Relaxed structures: Fd-3m MgAl2O4(110) on R-3m RbNdO2(10-14)

2 cells of MgAl2O4(110) on 3 of RbNdO2(10-14), with [001] along [20-2-1]; the film is strained by −3.8% and −4.4% in the plane and +2.8% along its normal. The learned potential PET-MAD placed the film on the substrate, for up to three pairs of terminations. DFT then relaxed up to 6 Å on each side of the interface, with the rest of the substrate held and the rest of the film rigid, and the same atoms of each slab alone.

The interface (56 Al, 28 Mg, 21 Nd, 154 O and 21 Rb atoms), relaxed in r2SCAN+rVV10:
280
Lattice="0 7.7528 0 -10.9017 0 0 0 0 53.76" pbc="T T F"
Rb -10.897 5.156 7.216
Rb -7.263 5.156 7.216
Rb -3.629 5.156 7.216
O -9.087 7.481 7.443
O -5.453 7.481 7.443
O -1.819 7.481 7.443
Nd -7.27 1.206 7.566
Nd -3.636 1.206 7.566
Nd -0.003 1.206 7.566
O -9.086 2.878 7.759
O -5.452 2.878 7.759
O -1.818 2.878 7.759
O -10.9 1.465 9.915
O -7.267 1.465 9.915
O -3.633 1.465 9.915
Nd -9.088 3.103 10.144
Nd -5.454 3.103 10.144
Nd -1.82 3.103 10.144
Rb -9.081 6.901 10.198
Rb -5.447 6.901 10.198
Rb -1.813 6.901 10.198
O -7.268 4.665 10.425
O -3.634 4.665 10.425
O 0 4.665 10.425
O -9.085 3.244 12.666
O -5.451 3.244 12.666
O -1.817 3.244 12.666
Rb -7.268 0.94 12.902
Rb -3.634 0.94 12.902
Rb 0 0.94 12.902
Nd -7.268 4.816 12.902
Nd -3.634 4.816 12.902
Nd 0 4.816 12.902
O -9.085 6.388 13.137
O -5.451 6.388 13.137
O -1.817 6.388 13.137
O -7.268 4.948 15.312
O -3.634 4.948 15.312
O 0 4.948 15.312
Rb -9.085 2.643 15.548
Rb -5.451 2.643 15.548
Rb -1.817 2.643 15.548
Nd -9.085 6.519 15.548
Nd -5.451 6.519 15.548
Nd -1.817 6.519 15.548
O -7.268 0.338 15.784
O -3.634 0.338 15.784
O 0 0.338 15.784
O -9.085 6.651 17.958
O -5.451 6.651 17.958
O -1.817 6.651 17.958
Nd -7.268 0.47 18.194
Nd -3.634 0.47 18.194
Nd 0 0.47 18.194
Rb -7.268 4.346 18.194
Rb -3.634 4.346 18.194
Rb 0 4.346 18.194
O -9.085 2.042 18.43
O -5.451 2.042 18.43
O -1.817 2.042 18.43
O -10.883 0.621 20.62
O -7.262 0.613 20.595
O -3.639 0.632 20.608
Nd -1.803 2.147 20.81
Rb -1.797 6.075 20.831
Nd -9.058 2.181 20.874
Nd -5.469 2.159 20.867
Rb -9.074 6.124 20.946
Rb -5.461 6.167 21.024
O -10.872 3.731 21.081
O -3.642 3.796 21.1
O -7.249 3.836 21.257
O -9.007 2.312 23.231
O -5.447 2.336 23.195
O -1.88 2.296 23.189
Nd -3.559 3.912 23.348
Nd -0.069 3.749 23.484
O -1.767 5.356 23.484
Rb -0.105 0.067 23.62
Nd -7.214 3.774 23.628
Rb -3.628 0.144 23.835
O -5.334 5.446 24.048
Rb -7.339 0.316 24.382
O -9.24 5.172 24.503
O -6.088 3.731 25.895
O -0.27 3.763 25.881
Al -5.267 5.408 25.856
Al -10.265 5.351 25.997
O -10.385 7.2 26.132
O -5.164 7.271 26.099
O -3.653 5.389 26.81
Mg -5.07 2.557 27.142
Mg -2.015 4.232 27.08
O -3.559 1.377 27.238
Mg -10.48 2.51 27.203
Mg -7.543 4.197 27.246
Al -3.74 7.329 27.305
O -1.014 1.343 27.406
O -8.96 1.394 27.356
O -9.097 5.405 27.387
O -6.448 1.375 27.52
O -6.257 5.59 27.489
O -0.751 5.577 27.453
Al -9.166 7.38 27.496
Al -0.778 7.37 27.497
Al -6.237 7.412 27.581
O -2.329 7.33 28.467
Al -2.329 1.514 28.643
O -7.736 7.374 28.605
O -4.87 7.131 28.73
Al -7.749 1.529 28.751
O -10.398 7.185 28.784
O -2.29 3.367 28.878
O -10.46 3.486 28.946
O -5.017 3.518 28.917
Al -10.447 5.325 28.853
Al -5.076 5.328 28.898
O -7.73 3.359 28.976
O -1.11 1.535 30.238
O -3.499 1.553 30.208
Al -3.636 3.403 30.216
Al -0.938 3.396 30.225
Mg -2.289 6.424 30.198
Mg -10.475 0.503 30.339
Mg -5 0.468 30.304
O -8.944 1.548 30.26
O -6.526 1.531 30.284
Al -9.102 3.403 30.254
Al -6.38 3.384 30.265
O -9.242 5.258 30.29
O -6.253 5.277 30.305
O -3.785 5.264 30.253
O -0.795 5.271 30.279
Mg -7.765 6.396 30.261
O -7.742 3.314 31.544
O -2.291 3.314 31.544
O -10.469 3.485 31.544
O -5.018 3.485 31.544
Al -7.742 1.462 31.723
Al -2.292 1.462 31.723
Al -10.468 5.338 31.723
Al -5.017 5.338 31.723
O -10.468 7.191 31.902
O -5.017 7.191 31.902
O -7.743 7.362 31.902
O -2.292 7.362 31.902
O -8.96 1.397 33.189
O -6.525 1.394 33.188
O -3.509 1.397 33.189
O -1.074 1.394 33.188
Mg -10.469 2.512 33.188
Mg -5.018 2.512 33.188
Mg -7.744 4.288 33.188
Mg -2.293 4.288 33.188
O -9.251 5.405 33.188
O -6.235 5.404 33.189
O -3.8 5.405 33.188
O -0.784 5.404 33.189
Al -9.106 7.277 33.188
Al -6.38 7.276 33.188
Al -3.655 7.277 33.188
Al -0.929 7.276 33.188
O -10.468 7.191 34.475
O -5.017 7.191 34.475
O -7.743 7.362 34.474
O -2.292 7.362 34.474
Al -7.743 1.462 34.654
Al -2.292 1.462 34.654
Al -10.468 5.338 34.654
Al -5.017 5.338 34.654
O -7.742 3.314 34.833
O -2.292 3.314 34.833
O -10.469 3.485 34.833
O -5.018 3.485 34.833
Mg -10.469 0.411 36.119
Mg -5.018 0.411 36.119
O -8.961 1.528 36.119
O -6.525 1.529 36.119
O -3.51 1.528 36.119
O -1.075 1.529 36.119
Al -9.105 3.399 36.119
Al -6.38 3.401 36.119
Al -3.655 3.399 36.119
Al -0.929 3.401 36.119
O -9.251 5.271 36.119
O -6.234 5.274 36.12
O -3.8 5.271 36.119
O -0.783 5.274 36.12
Mg -7.744 6.389 36.119
Mg -2.293 6.389 36.119
O -7.742 3.314 37.405
O -2.291 3.314 37.405
O -10.469 3.485 37.405
O -5.018 3.485 37.405
Al -7.742 1.462 37.585
Al -2.292 1.462 37.585
Al -10.468 5.338 37.585
Al -5.017 5.338 37.585
O -10.468 7.191 37.764
O -5.017 7.191 37.764
O -7.743 7.362 37.764
O -2.292 7.362 37.764
O -6.525 1.394 39.05
O -1.074 1.394 39.05
Mg -10.469 2.512 39.05
Mg -5.018 2.512 39.05
Mg -7.744 4.288 39.05
Mg -2.293 4.288 39.05
O -9.251 5.405 39.05
O -3.8 5.405 39.05
Al -9.106 7.277 39.05
Al -6.38 7.276 39.05
Al -3.655 7.277 39.05
Al -0.929 7.276 39.05
O -8.96 1.397 39.051
O -3.509 1.397 39.051
O -6.235 5.404 39.05
O -0.784 5.404 39.05
O -10.468 7.191 40.336
O -5.017 7.191 40.336
O -7.743 7.362 40.336
O -2.292 7.362 40.336
Al -7.743 1.462 40.516
Al -2.292 1.462 40.516
Al -10.468 5.338 40.515
Al -5.017 5.338 40.515
O -7.742 3.314 40.694
O -2.292 3.314 40.694
O -10.469 3.485 40.695
O -5.018 3.485 40.695
Mg -10.476 0.482 41.93
Mg -5.025 0.482 41.93
O -9.22 5.278 41.903
O -3.769 5.278 41.903
O -8.941 1.528 41.968
O -6.54 1.548 41.997
O -3.491 1.528 41.968
O -1.09 1.548 41.997
Al -9.099 3.377 41.991
Al -6.392 3.398 42.003
Al -3.648 3.377 41.991
Al -0.941 3.398 42.003
O -6.247 5.267 41.953
O -0.797 5.267 41.953
Mg -7.724 6.428 42.013
Mg -2.273 6.428 42.013
O -7.746 3.362 43.309
O -2.295 3.362 43.309
O -10.479 3.52 43.309
O -5.028 3.52 43.309
Al -10.418 5.34 43.268
Al -4.967 5.34 43.268
Al -7.714 1.518 43.533
Al -2.264 1.518 43.533
O -10.61 7.148 43.502
O -5.159 7.148 43.502
O -7.736 7.359 43.711
O -2.285 7.359 43.711
O -9.047 1.39 44.742
O -3.596 1.39 44.742
O -9.237 5.556 44.65
O -3.786 5.556 44.65
Al -9.249 7.415 44.702
Al -3.798 7.415 44.702
O -6.508 1.375 44.939
O -1.057 1.375 44.939
Al -6.334 7.35 44.895
Al -0.883 7.35 44.895
Mg -10.466 2.525 45.134
Mg -5.015 2.525 45.134
Mg -8.02 4.134 45.108
Mg -2.569 4.134 45.108
O -6.502 5.427 45.247
O -1.052 5.427 45.247
Al -10.372 5.361 46.048
Al -4.921 5.361 46.048
O -10.379 7.153 46.15
O -4.928 7.153 46.15
O -9.701 3.823 46.404
O -4.25 3.823 46.404

The strained slab of Fd-3m MgAl2O4(110) alone (56 Al, 28 Mg and 112 O atoms), relaxed in r2SCAN+rVV10:
196
Lattice="0 7.7528 0 -10.9017 0 0 0 0 33.6" pbc="T T F"
O -9.669 3.902 6.497
O -4.217 3.902 6.497
O -10.351 7.225 6.756
O -4.9 7.225 6.756
Al -10.338 5.436 6.859
Al -4.887 5.436 6.859
O -6.459 5.494 7.688
O -1.008 5.494 7.689
Mg -10.44 2.601 7.758
Mg -4.989 2.601 7.758
Mg -7.991 4.203 7.794
Mg -2.541 4.203 7.794
O -6.477 1.45 7.972
O -1.026 1.45 7.972
Al -6.304 7.428 8.014
Al -0.853 7.428 8.014
O -9.023 1.468 8.165
O -3.572 1.469 8.165
Al -9.221 7.493 8.199
Al -3.77 7.493 8.199
O -9.206 5.628 8.259
O -3.755 5.628 8.259
O -7.708 7.434 9.197
O -2.257 7.434 9.197
Al -7.688 1.592 9.374
Al -2.238 1.592 9.375
O -10.576 7.228 9.403
O -5.126 7.228 9.403
O -7.721 3.436 9.604
O -2.27 3.436 9.604
O -10.451 3.592 9.601
O -5.001 3.592 9.601
Al -10.395 5.416 9.634
Al -4.944 5.416 9.634
O -8.915 1.601 10.943
O -6.512 1.62 10.913
O -3.464 1.601 10.943
O -1.061 1.62 10.913
Al -9.073 3.452 10.922
Al -6.364 3.472 10.91
Al -3.622 3.452 10.923
Al -0.913 3.472 10.91
Mg -7.699 6.501 10.9
Mg -2.248 6.501 10.9
Mg -10.448 0.551 10.984
Mg -4.998 0.551 10.984
O -6.22 5.342 10.958
O -0.77 5.342 10.958
O -9.195 5.353 11.005
O -3.744 5.353 11.005
O -7.715 3.387 12.224
O -2.264 3.387 12.224
O -10.441 3.558 12.224
O -4.99 3.558 12.224
Al -7.715 1.534 12.403
Al -2.264 1.534 12.403
Al -10.44 5.411 12.403
Al -4.989 5.411 12.403
O -10.44 7.263 12.582
O -4.989 7.263 12.582
O -7.716 7.434 12.582
O -2.265 7.434 12.582
O -8.932 1.47 13.87
O -6.497 1.467 13.868
O -3.481 1.47 13.87
O -1.047 1.467 13.868
Mg -10.441 2.585 13.869
Mg -4.99 2.585 13.869
Mg -7.716 4.36 13.868
Mg -2.265 4.36 13.868
O -9.223 5.478 13.868
O -6.207 5.477 13.869
O -3.772 5.478 13.868
O -0.757 5.477 13.869
Al -6.352 7.349 13.869
Al -0.901 7.349 13.869
Al -9.078 7.35 13.869
Al -3.627 7.35 13.869
O -10.44 7.263 15.155
O -4.989 7.263 15.155
O -7.715 7.435 15.155
O -2.264 7.435 15.155
Al -7.715 1.534 15.334
Al -2.264 1.534 15.334
Al -10.44 5.411 15.334
Al -4.989 5.411 15.334
O -7.715 3.387 15.513
O -2.264 3.387 15.513
O -10.441 3.558 15.513
O -4.99 3.558 15.513
Mg -10.441 0.484 16.799
Mg -4.99 0.484 16.799
O -8.933 1.601 16.8
O -6.498 1.602 16.799
O -3.482 1.601 16.8
O -1.047 1.602 16.799
Al -9.078 3.472 16.799
Al -6.352 3.474 16.799
Al -3.627 3.472 16.799
Al -0.901 3.474 16.799
O -9.223 5.343 16.799
O -6.206 5.347 16.8
O -3.772 5.343 16.799
O -0.756 5.347 16.8
Mg -7.716 6.461 16.799
Mg -2.265 6.461 16.799
O -7.715 3.387 18.086
O -2.264 3.387 18.086
O -10.441 3.558 18.086
O -4.99 3.558 18.086
Al -7.715 1.534 18.265
Al -2.264 1.534 18.265
Al -10.44 5.411 18.265
Al -4.989 5.411 18.265
O -10.44 7.263 18.444
O -4.989 7.263 18.444
O -7.716 7.434 18.444
O -2.265 7.434 18.444
O -8.932 1.47 19.731
O -6.497 1.467 19.73
O -3.481 1.47 19.731
O -1.047 1.467 19.73
Mg -10.441 2.585 19.73
Mg -4.99 2.585 19.73
Mg -7.716 4.36 19.73
Mg -2.265 4.36 19.73
O -9.223 5.478 19.73
O -6.207 5.477 19.731
O -3.772 5.478 19.73
O -0.757 5.477 19.731
Al -6.352 7.349 19.73
Al -0.901 7.349 19.73
Al -9.078 7.35 19.73
Al -3.627 7.35 19.73
O -10.44 7.263 21.017
O -4.989 7.263 21.017
O -7.715 7.435 21.017
O -2.264 7.435 21.017
Al -7.715 1.534 21.196
Al -2.264 1.534 21.196
Al -10.44 5.411 21.196
Al -4.989 5.411 21.196
O -7.715 3.387 21.375
O -2.264 3.387 21.375
O -10.441 3.558 21.375
O -4.99 3.558 21.375
Mg -10.448 0.554 22.61
Mg -4.997 0.554 22.61
O -8.914 1.6 22.648
O -3.463 1.6 22.648
O -6.22 5.34 22.634
O -0.769 5.34 22.634
O -9.192 5.351 22.583
O -3.741 5.351 22.583
O -6.513 1.62 22.677
O -1.062 1.62 22.677
Al -9.071 3.45 22.671
Al -3.62 3.45 22.671
Al -6.364 3.471 22.683
Al -0.913 3.471 22.683
Mg -7.696 6.5 22.693
Mg -2.245 6.5 22.693
Al -10.39 5.413 23.948
Al -4.939 5.413 23.948
O -7.718 3.435 23.989
O -2.267 3.435 23.989
O -10.451 3.592 23.989
O -5 3.592 23.989
Al -7.687 1.591 24.213
Al -2.236 1.591 24.213
O -10.582 7.221 24.182
O -5.131 7.221 24.182
O -7.708 7.432 24.391
O -2.257 7.432 24.391
O -9.209 5.628 25.331
O -3.758 5.628 25.331
O -9.02 1.463 25.423
O -3.569 1.463 25.423
Al -9.221 7.487 25.383
Al -3.771 7.487 25.383
O -6.48 1.448 25.619
O -1.029 1.448 25.619
Al -6.306 7.423 25.576
Al -0.855 7.423 25.576
Mg -10.438 2.597 25.814
Mg -4.987 2.597 25.814
Mg -7.992 4.207 25.788
Mg -2.542 4.207 25.788
O -6.474 5.5 25.927
O -1.024 5.5 25.927
Al -10.344 5.434 26.728
Al -4.894 5.434 26.728
O -10.351 7.226 26.831
O -4.901 7.226 26.831
O -9.673 3.896 27.084
O -4.222 3.896 27.084
